Relaxed structures from a DFT study of gaseous SiH3(StBu); name: (tert-butanethiolato)silane

They can include metastable forms and fragments. An ion may have rearranged or come apart. Learned potentials proposed many of the starting structures.

The neutral form of SiH3(StBu) (4 C, 12 H, 1 S and 1 Si atoms, singlet), relaxed in ωB97X-D3(BJ):
18
pbc="F F F"
Si 0.846 -2.182 1.152
H 1.025 -3.64 0.943
H 2.092 -1.616 1.728
H -0.256 -1.945 2.12
C -0.132 0.996 -1.826
C -0.152 0.319 -0.452
C -1.575 0.312 0.114
C 0.809 1.033 0.5
S 0.397 -1.415 -0.772
H -0.784 0.466 -2.537
H 0.887 1.016 -2.242
H -0.493 2.034 -1.736
H -1.618 -0.204 1.085
H -1.925 1.348 0.262
H -2.267 -0.194 -0.575
H 1.845 0.977 0.134
H 0.777 0.601 1.513
H 0.525 2.095 0.588

The cation of SiH3(StBu) (4 C, 12 H, 1 S and 1 Si atoms, charge +1, doublet), relaxed in ωB97X-D3(BJ):
18
pbc="F F F"
Si 0.985 -1.741 1.835
H 1.047 -3.204 1.993
H 2.294 -1.06 1.852
H -0.068 -1.074 2.623
C -0.06 0.449 -2.037
C -0.169 0.196 -0.529
C -1.641 0.215 -0.062
C 0.701 1.155 0.283
S 0.333 -1.545 -0.283
H -0.66 -0.269 -2.616
H 0.984 0.401 -2.381
H -0.441 1.46 -2.246
H -1.74 0.023 1.016
H -2.026 1.227 -0.266
H -2.265 -0.5 -0.62
H 1.765 1.07 0.016
H 0.582 1.015 1.368
H 0.379 2.182 0.052

The anion of SiH3(StBu) (4 C, 12 H, 1 S and 1 Si atoms, charge -1, doublet), relaxed in ωB97X-D3(BJ):
18
pbc="F F F"
Si 0.559 -2.296 1.438
H 0.766 -3.644 0.795
H 1.946 -1.812 1.789
H 0.135 -2.799 2.869
C -0.098 1.112 -1.884
C -0.123 0.386 -0.532
C -1.555 0.384 0.017
C 0.806 1.111 0.448
S 0.452 -1.33 -0.814
H -0.746 0.597 -2.612
H 0.923 1.129 -2.297
H -0.453 2.155 -1.774
H -1.593 -0.172 0.967
H -1.914 1.418 0.19
H -2.237 -0.113 -0.692
H 1.842 1.107 0.072
H 0.804 0.607 1.427
H 0.484 2.161 0.592

The neutral form of SiH2(StBu) (4 C, 11 H, 1 S and 1 Si atoms, doublet), relaxed in ωB97X-D3(BJ):
17
pbc="F F F"
Si 1.065 0.51 -2.498
H 2.337 0.47 -3.27
H 0.523 1.902 -2.499
C -0.977 -1.167 -0.263
C 0.015 -0.191 0.372
C -0.573 1.219 0.442
C 0.406 -0.671 1.775
S 1.597 -0.188 -0.58
H -0.547 -2.177 -0.332
H -1.258 -0.846 -1.279
H -1.895 -1.217 0.346
H -1.467 1.218 1.087
H 0.156 1.931 0.858
H -0.878 1.581 -0.552
H 0.854 -1.676 1.738
H -0.489 -0.713 2.416
H 1.132 0.014 2.239

The cation of SiH2(StBu) (4 C, 11 H, 1 S and 1 Si atoms, charge +1, singlet), relaxed in ωB97X-D3(BJ):
17
pbc="F F F"
Si -2.289 -1.366 -0.545
H -3.45 -1.795 -1.338
H -2.091 -1.921 0.802
C 1.197 1.295 -0.836
C 0.304 0.28 -0.117
C 1.046 -1.026 0.155
C -0.324 0.877 1.14
S -1.057 -0.041 -1.389
H 2.034 1.552 -0.169
H 1.617 0.881 -1.765
H 0.652 2.221 -1.071
H 1.902 -0.81 0.814
H 0.414 -1.765 0.674
H 1.435 -1.474 -0.771
H -0.907 1.781 0.914
H -0.968 0.155 1.668
H 0.484 1.159 1.833

The anion of SiH2(StBu) (4 C, 11 H, 1 S and 1 Si atoms, charge -1, singlet), relaxed in ωB97X-D3(BJ):
17
pbc="F F F"
Si 0.823 0.842 -2.564
H 1.689 -0.099 -3.407
H 1.794 2.024 -2.652
C -0.903 -1.182 -0.276
C -0.004 -0.14 0.397
C -0.76 1.184 0.54
C 0.428 -0.643 1.779
S 1.54 0.099 -0.573
H -0.377 -2.146 -0.363
H -1.172 -0.846 -1.29
H -1.832 -1.335 0.307
H -1.687 1.047 1.128
H -0.129 1.935 1.043
H -1.026 1.573 -0.456
H 0.984 -1.591 1.692
H -0.454 -0.813 2.426
H 1.086 0.091 2.272
